Relaxed surfaces of TaW2Mo (P1)

Miller indices refer to the conventional cell with roughly a = 6.4 Å, b = 6.4 Å, c = 5.3 Å, alpha = 107.5°, beta = 107.5°, gamma = 90.1°. A slab's termination, or an adsorbate's site, needn't be the most stable one. Unless it was free, the lattice is the bulk crystal's, which may come from another functional.

A (01-1) slab (9 Mo, 9 Ta and 18 W atoms), relaxed in r2SCAN with the first 12 atoms held:
36
Lattice="6.3795 0 0 -1.5955 6.7736 0 0 0 26.239" pbc="T T F"
W 3.202 0.001 11.969
Ta 1.594 2.267 11.998
W 4.787 2.27 11.996
W -0.006 4.538 12.021
W 3.201 4.544 12.025
Mo 4.782 6.771 11.972
Ta 4.792 0.016 14.249
Mo 1.605 4.513 14.246
W 4.78 4.505 14.244
Ta 1.598 0.017 14.253
Mo -0.002 2.298 14.27
W 3.203 2.3 14.269
Mo -0.021 4.489 7.515
W 3.211 4.499 7.525
Ta 1.59 6.761 7.469
W 6.37 0.009 7.582
W 1.582 2.288 7.571
W 4.793 2.279 7.586
Mo 1.594 0.028 9.732
W 4.787 0.031 9.739
W -0.006 2.241 9.726
Mo 3.191 2.237 9.714
Ta 1.594 4.53 9.725
Ta 4.785 4.517 9.732
W -0.001 0.04 16.544
W 3.207 0.047 16.542
W 1.612 2.267 16.509
Mo 4.786 2.267 16.51
Ta 0.002 4.529 16.513
W 3.197 4.53 16.521
W 1.627 4.59 18.675
Mo 4.773 4.58 18.704
Mo 0.014 6.755 18.685
W 3.202 6.754 18.673
Ta 0.013 2.289 18.756
Ta 3.201 2.286 18.764

A (01-1) slab (9 Mo, 9 Ta and 18 W atoms), relaxed in r2SCAN with the first 12 atoms held:
36
Lattice="6.3795 0 0 -1.5955 6.7736 0 0 0 26.238" pbc="T T F"
Ta 1.598 0.017 11.978
Ta 4.792 0.016 11.974
Mo -0.002 2.298 11.995
W 3.203 2.3 11.994
Mo 1.605 4.513 11.97
W 4.78 4.505 11.969
W 1.61 2.27 14.213
Mo 4.785 2.267 14.216
Ta 0.002 4.536 14.242
W 3.195 4.54 14.24
W -0.002 0.033 14.265
W 3.204 0.04 14.269
Mo 3.208 2.227 7.54
Ta 1.59 4.516 7.477
Ta 4.784 4.517 7.459
Mo 1.59 0.049 7.554
W 4.783 0.048 7.572
W -0.025 2.214 7.556
Ta 1.592 2.271 9.725
W 4.787 2.278 9.714
W -0.009 4.54 9.725
W 3.2 4.541 9.733
W 1.604 6.766 9.693
Mo 4.779 6.76 9.697
Mo 1.606 0.005 16.502
Ta 0.007 2.277 16.501
Ta 3.205 2.291 16.488
W 1.61 4.567 16.514
Mo 4.792 4.575 16.533
W 3.196 6.771 16.504
W 3.193 0.045 18.654
W 1.626 2.319 18.697
W 4.779 2.302 18.71
W 0.027 4.513 18.661
Mo 3.187 4.523 18.676
Ta 0.017 0.044 18.771

A (10-1) slab (9 Mo, 9 Ta and 18 W atoms), relaxed in r2SCAN with the first 12 atoms held:
36
Lattice="6.3806 0 0 1.6014 6.777 0 0 0 26.2294" pbc="T T F"
Mo 3.199 2.264 11.966
W 6.37 2.267 11.968
W 1.59 4.471 11.999
W 4.797 4.474 11.994
Ta 3.197 6.761 11.981
Ta 6.383 6.762 11.983
Ta 1.6 2.237 14.233
W 4.787 2.235 14.241
W 3.205 4.506 14.214
Mo 6.376 4.505 14.22
Mo 4.797 6.739 14.263
W 7.971 6.741 14.263
Ta 3.182 2.249 7.478
Ta 6.38 2.256 7.464
Mo 4.801 4.555 7.525
W 1.573 4.558 7.553
W 3.188 6.723 7.581
W 6.385 6.725 7.567
W 3.2 0.005 9.7
Mo 6.371 0.007 9.708
W 1.583 2.235 9.728
Mo 4.794 2.234 9.724
Ta 3.196 4.499 9.719
W 6.384 4.495 9.716
W 3.198 2.208 16.514
W 6.38 2.196 16.528
Ta 1.6 4.5 16.504
Ta 4.788 4.488 16.497
Mo 3.2 6.771 16.497
W 6.381 6.775 16.496
W 4.794 6.74 18.648
Mo 4.78 2.243 18.67
W 1.614 2.256 18.659
Mo 3.21 4.468 18.708
W 6.368 4.469 18.694
Ta 1.607 6.736 18.756

A (1-10) slab (9 Mo, 9 Ta and 18 W atoms), relaxed in r2SCAN with the first 12 atoms held:
36
Lattice="5.3015 0 0 -1.4628 8.1626 0 0 0 26.1929" pbc="T T F"
Mo 3.831 0.69 11.963
Ta 0.954 2.038 11.971
W 3.398 3.387 11.983
Mo 0.455 4.771 11.981
Ta 2.882 6.126 11.971
Mo 0.011 7.471 11.963
Ta 0.003 0 14.226
W 2.439 1.361 14.229
W 4.799 2.745 14.23
W 1.924 4.08 14.227
W -0.952 5.418 14.228
W 1.405 6.799 14.226
Ta 0.975 2.045 7.466
Mo 3.414 3.378 7.542
Mo 0.415 4.795 7.54
Ta 2.861 6.121 7.461
Mo 3.836 0.677 7.554
W 0.012 7.475 7.575
W 5.301 0.001 9.696
W 2.422 1.342 9.709
W 4.792 2.716 9.699
Ta 1.918 4.082 9.697
W -0.956 5.446 9.704
W 1.416 6.825 9.714
Mo 3.843 0.687 16.498
Ta 0.969 2.055 16.494
Mo 3.395 3.388 16.495
Mo 0.456 4.77 16.495
Ta 2.875 6.108 16.495
W 0.019 7.469 16.497
W -1.453 8.161 18.646
W 2.435 1.317 18.666
W 4.777 2.71 18.678
Ta 1.927 4.077 18.741
W -0.925 5.453 18.672
W 1.418 6.837 18.679

A (22-1) slab (15 Mo, 15 Ta and 30 W atoms), relaxed in r2SCAN with the first 12 atoms held:
60
Lattice="9.0253 0 0 -4.5046 9.5949 0 0 0 23.9494" pbc="T T F"
W -0.001 0.001 11.975
Mo 2.249 1.626 11.975
W 6.782 1.632 11.975
W 0.005 3.17 11.989
W 4.513 3.172 11.96
Ta 2.26 4.797 11.98
Ta 6.772 4.792 11.97
W 0.006 6.422 11.988
W 4.518 6.424 11.962
Mo -2.259 7.969 11.973
Mo 2.272 7.974 11.976
Ta 0.006 9.594 11.975
Ta 2.248 4.781 7.449
Mo 6.746 1.628 7.544
W 0.001 3.128 7.538
Ta -2.244 4.802 7.457
Mo -2.23 7.972 7.541
Mo 2.24 7.957 7.537
Ta 4.522 9.589 7.477
W 4.504 0.016 7.58
W 2.284 1.638 7.562
W 4.516 3.169 7.565
W 4.512 6.414 7.569
W 0.008 6.461 7.554
W -0.001 1.618 9.726
W 4.516 1.631 9.718
Mo 2.268 3.184 9.719
Mo 6.762 3.179 9.711
Ta 0.001 4.794 9.712
W 4.516 4.796 9.703
Mo -2.262 6.413 9.712
W 2.273 6.421 9.716
W 0.006 7.971 9.715
W 4.52 7.965 9.728
Ta -2.258 9.591 9.728
Ta 2.272 9.59 9.711
W -0.001 1.629 14.222
W 4.518 1.622 14.232
Mo 2.249 3.181 14.232
Mo 6.782 3.185 14.238
W 0.004 4.799 14.247
Ta 4.514 4.796 14.237
W -2.239 6.421 14.235
Mo 2.252 6.416 14.237
W 0.009 7.964 14.233
W 4.518 7.976 14.224
Ta -2.258 9.591 14.223
Ta 2.272 9.593 14.238
W 4.51 0.003 16.37
W 2.282 1.642 16.387
Mo 6.747 1.631 16.407
W 4.517 3.133 16.405
W 0.006 3.172 16.39
W 0.003 6.423 16.377
W 4.522 6.458 16.401
Mo -2.226 7.977 16.41
Mo 2.24 7.96 16.409
Ta -0.004 0.015 16.472
Ta 2.27 4.79 16.496
Ta 6.764 4.801 16.498

A (201) slab (15 Mo, 15 Ta and 30 W atoms), relaxed in r2SCAN with the first 12 atoms held:
60
Lattice="6.3806 0 0 -3.1921 13.5482 0 0 0 23.9904" pbc="T T F"
Ta 1.593 0.012 11.992
W 4.78 0.02 11.994
W -0.015 2.294 12.022
W 3.192 2.289 12.02
W 1.6 4.509 11.982
Mo 4.771 4.515 11.983
Ta -0.006 6.792 11.992
Ta 3.18 6.794 11.991
W -1.613 9.074 12.006
Mo 1.594 9.074 12.008
Mo 0 11.293 11.971
W 3.171 11.295 11.968
W -0.02 2.243 7.535
Mo 3.205 2.246 7.514
Ta 1.596 4.509 7.472
Mo -1.608 8.999 7.547
Ta -0.003 11.3 7.484
Ta 3.19 11.296 7.467
W 1.59 0.062 7.585
Mo 4.787 0.05 7.573
W 4.795 4.524 7.587
W -0.013 6.804 7.592
W 3.204 6.805 7.578
W 1.616 8.995 7.555
Ta 1.594 2.28 9.735
Ta 4.779 2.27 9.741
W -0.007 4.55 9.745
Mo 3.187 4.549 9.738
Mo 1.599 6.764 9.712
W 4.768 6.775 9.72
Ta 0.001 9.047 9.736
W 3.185 9.056 9.728
W -1.61 11.319 9.747
W 1.6 11.316 9.744
W 0.004 13.534 9.721
Mo 3.181 13.536 9.722
Mo 1.593 2.266 14.247
W 4.763 2.267 14.244
Ta -0.007 4.53 14.248
W -0.006 9.032 14.246
Mo 3.177 9.038 14.247
Ta -1.606 11.305 14.244
Ta 1.579 11.319 14.234
Mo 3.183 0.053 14.272
W 6.364 0.051 14.266
W 3.179 4.532 14.258
W 1.594 6.811 14.274
W 4.765 6.824 14.284
Mo 1.598 4.587 16.44
W 4.747 4.593 16.419
Mo -0.006 6.781 16.424
W 3.157 6.779 16.41
W 1.587 9.075 16.403
W -1.61 13.518 16.411
Mo 1.581 13.53 16.42
Ta -0.014 2.291 16.499
Ta 3.173 2.295 16.517
Ta -1.611 9.072 16.513
W 0.004 11.336 16.458
W 3.156 11.343 16.455

A (021) slab (15 Mo, 15 Ta and 30 W atoms), relaxed in r2SCAN with the first 12 atoms held:
60
Lattice="6.3795 0 0 3.1802 13.5573 0 0 0 23.9849" pbc="T T F"
Mo 3.193 2.253 11.974
W 6.368 2.254 11.966
W 1.582 4.477 12.005
W 4.789 4.473 12.011
Ta 3.183 6.764 11.994
Ta 6.377 6.768 11.992
W 4.787 9.048 11.983
Mo 7.962 9.046 11.98
Mo 3.174 11.266 12.017
W 6.38 11.268 12.019
Ta 4.771 13.539 11.991
W 7.963 13.54 11.995
Ta 3.195 2.253 7.487
Ta 6.382 2.258 7.471
Mo 1.579 4.559 7.545
Ta 4.78 9.044 7.473
W 3.161 11.311 7.531
Mo 6.392 11.308 7.521
W 4.811 4.563 7.563
Mo 3.18 6.751 7.569
W 6.392 6.751 7.587
W 7.971 9.03 7.591
W 4.774 13.492 7.575
W 7.968 13.501 7.594
W 3.197 0.016 9.727
Mo 6.377 0.017 9.723
Mo 1.587 2.234 9.739
W 4.795 2.236 9.748
Ta 3.185 4.501 9.734
W 6.376 4.498 9.73
Mo 4.787 6.786 9.713
W 7.961 6.778 9.716
W 3.183 9.002 9.742
W 6.375 9 9.747
Ta 4.776 11.28 9.737
Ta 7.972 11.292 9.747
Ta 1.589 2.248 14.248
Ta 4.784 2.239 14.238
W 3.188 4.523 14.245
Mo 6.375 4.52 14.246
Ta 3.176 9.019 14.242
Mo 4.78 11.287 14.246
W 7.955 11.288 14.242
Mo 1.58 6.733 14.282
W 4.789 6.741 14.269
W 6.369 9.023 14.254
W 3.172 13.507 14.269
W 6.373 13.5 14.27
W 1.593 0.035 16.409
Mo 4.782 0.018 16.417
W 3.207 2.209 16.441
W 4.775 4.483 16.396
Mo 3.195 6.777 16.424
W 6.355 6.771 16.41
W 4.794 8.954 16.423
W 7.938 8.966 16.43
Mo 6.361 2.218 16.467
Ta 1.589 4.476 16.512
Ta 3.185 11.263 16.502
Ta 6.361 11.269 16.514

A (101) slab (12 Mo, 12 Ta and 24 W atoms), relaxed in r2SCAN with the first 18 atoms held:
48
Lattice="6.3806 0 0 -1.5942 9.3045 0 0 0 27.4864" pbc="T T F"
W -0.012 6.039 11.323
W 3.196 6.035 11.319
W 1.603 8.198 11.821
Mo 4.775 8.203 11.824
Ta 1.592 1.106 12.385
Ta 4.778 1.108 12.385
W -0.015 3.316 12.953
Mo 3.192 3.315 12.955
Mo 1.598 5.477 13.458
W 4.768 5.479 13.455
Ta -0.002 7.671 14.029
W 3.185 7.678 14.033
W -0.015 0.573 14.612
W 3.192 0.569 14.608
W 1.6 2.732 15.11
Mo 4.771 2.737 15.113
Ta -0.006 4.944 15.675
Ta 3.18 4.947 15.674
Ta 3.19 0.004 7.618
W 0.016 0.213 7.698
W 1.616 2.167 8.105
W 4.777 2.162 8.099
Mo -0.012 4.291 8.623
W 3.216 4.301 8.615
Ta 4.784 6.522 9.024
Ta 1.602 6.511 9.062
W -0.005 8.762 9.672
Mo 3.189 8.76 9.668
Mo 3.198 1.63 10.196
W -0.016 1.663 10.209
Ta 1.599 3.844 10.749
W 4.784 3.852 10.742
Mo 1.59 7.163 16.264
W 4.77 7.157 16.262
Mo 0 9.301 16.763
W 3.169 9.298 16.762
Ta -0.004 2.199 17.294
W 3.18 2.189 17.296
W 1.594 4.433 17.914
W 4.767 4.434 17.918
W -0.008 6.597 18.364
Mo 3.179 6.596 18.391
Ta 1.58 8.798 18.981
Ta 4.777 8.798 18.963
W 4.759 1.739 19.42
Mo 1.597 1.752 19.451
Mo -0.023 3.743 19.864
W 3.183 3.717 19.851

A (110) slab (9 Mo, 9 Ta and 18 W atoms), relaxed in r2SCAN with the first 12 atoms held:
36
Lattice="5.3015 0 0 0.0075 9.0253 0 0 0 26.4542" pbc="T T F"
W 1.464 0.001 11.532
Ta 1.465 4.512 11.531
Mo 2.936 2.249 12.223
W 2.945 6.782 12.225
W 4.338 0.004 12.867
W 4.331 4.513 12.894
Ta 0.506 2.258 13.568
Ta 0.502 6.77 13.574
W 1.979 0.003 14.251
W 1.974 4.515 14.276
Mo 3.381 2.268 14.923
Mo 3.378 6.762 14.923
Ta 3.441 0.004 7.646
W 3.452 4.509 7.751
Mo 4.895 6.756 8.239
W 4.888 2.274 8.265
W 0.927 0 8.844
W 0.951 4.516 8.822
Ta 2.425 2.251 9.387
Ta 2.45 6.777 9.385
W 3.883 0 10.194
W 3.897 4.517 10.189
Mo 5.289 2.247 10.828
Mo 5.301 6.781 10.822
Ta 4.847 0 15.612
W 4.857 4.515 15.62
W 1.013 2.274 16.3
Mo 1.007 6.758 16.307
W 2.405 0.003 16.991
W 2.431 4.516 16.979
Ta 3.875 2.256 17.64
Ta 3.886 6.775 17.638
W 0.094 0.009 18.218
W 0.078 4.509 18.186
Mo 1.363 2.264 18.787
Mo 1.364 6.77 18.768

A (11-1) slab (9 Mo, 9 Ta and 18 W atoms), relaxed in r2SCAN with the first 12 atoms held:
36
Lattice="6.9589 0 0 -1.1111 6.8745 0 0 0 26.4582" pbc="T T F"
W 0.001 0 11.533
Ta 2.924 3.44 11.532
W 2.578 0.752 12.227
Mo 5.511 4.209 12.225
W 5.115 1.573 12.869
W 1.067 5.016 12.895
Ta 0.73 2.342 13.578
Ta 3.653 5.779 13.567
W 3.307 3.108 14.277
W -0.718 6.537 14.254
Mo 2.913 0.468 14.926
Mo 5.846 3.922 14.921
W 4.454 2.154 7.743
Ta 0.384 5.591 7.655
Mo 2.961 6.381 8.236
W 0.027 2.928 8.269
W 2.529 3.78 8.806
W 6.556 0.342 8.863
Ta 2.203 1.088 9.38
Ta 5.124 4.532 9.394
W 4.772 1.86 10.187
W 0.731 5.308 10.199
Mo 0.339 2.67 10.834
Mo 3.265 6.115 10.82
Ta 5.502 1.243 15.611
W 1.469 4.675 15.623
Mo 1.114 2.018 16.307
W 4.035 5.442 16.302
W 3.643 2.822 16.99
W -0.38 6.246 16.984
Ta 3.301 0.152 17.644
Ta 6.22 3.588 17.637
W 5.911 0.882 18.221
W 1.873 4.335 18.188
Mo 1.371 1.776 18.77
Mo 4.319 5.222 18.787

A (011) slab (12 Mo, 12 Ta and 24 W atoms), relaxed in r2SCAN with the first 18 atoms held:
48
Lattice="6.3795 0 0 1.5883 9.3105 0 0 0 27.4833" pbc="T T F"
Mo 1.586 3.268 11.314
W 4.792 3.27 11.316
W 3.198 1.108 11.819
Mo 6.374 1.104 11.817
Ta 3.183 8.204 12.384
Ta 6.377 8.209 12.381
W 1.582 5.989 12.948
W 4.789 5.986 12.955
W 6.368 3.822 13.45
Mo 3.193 3.823 13.458
Ta 1.59 1.624 14.025
W 4.783 1.626 14.029
Mo 1.583 8.736 14.602
W 4.788 8.738 14.604
W 3.195 6.576 15.107
Mo 6.37 6.573 15.104
Ta 1.591 4.362 15.671
Ta 4.785 4.366 15.669
Ta 4.778 9.288 7.612
W 1.601 9.1 7.702
W 6.365 7.142 8.109
Mo 3.201 7.157 8.072
Mo 1.577 5.024 8.614
W 4.806 5.008 8.617
Ta 6.379 2.786 9.021
Ta 3.196 2.796 9.06
W 1.595 0.541 9.669
W 4.788 0.542 9.676
W 1.578 7.645 10.204
Mo 4.787 7.671 10.194
Ta 3.185 5.457 10.743
W 6.376 5.454 10.74
W 3.194 2.137 16.263
W 6.372 2.146 16.259
Mo 3.19 9.307 16.758
W 6.363 9.309 16.757
Ta 1.586 7.099 17.286
W 4.778 7.116 17.287
W 3.195 4.869 17.908
Mo 6.369 4.874 17.914
W 1.592 2.709 18.359
Mo 4.783 2.704 18.382
Ta 3.183 0.509 18.971
Ta 6.384 0.5 18.961
W 3.199 7.552 19.43
W 6.359 7.564 19.43
W 4.788 5.583 19.846
Mo 1.588 5.57 19.863
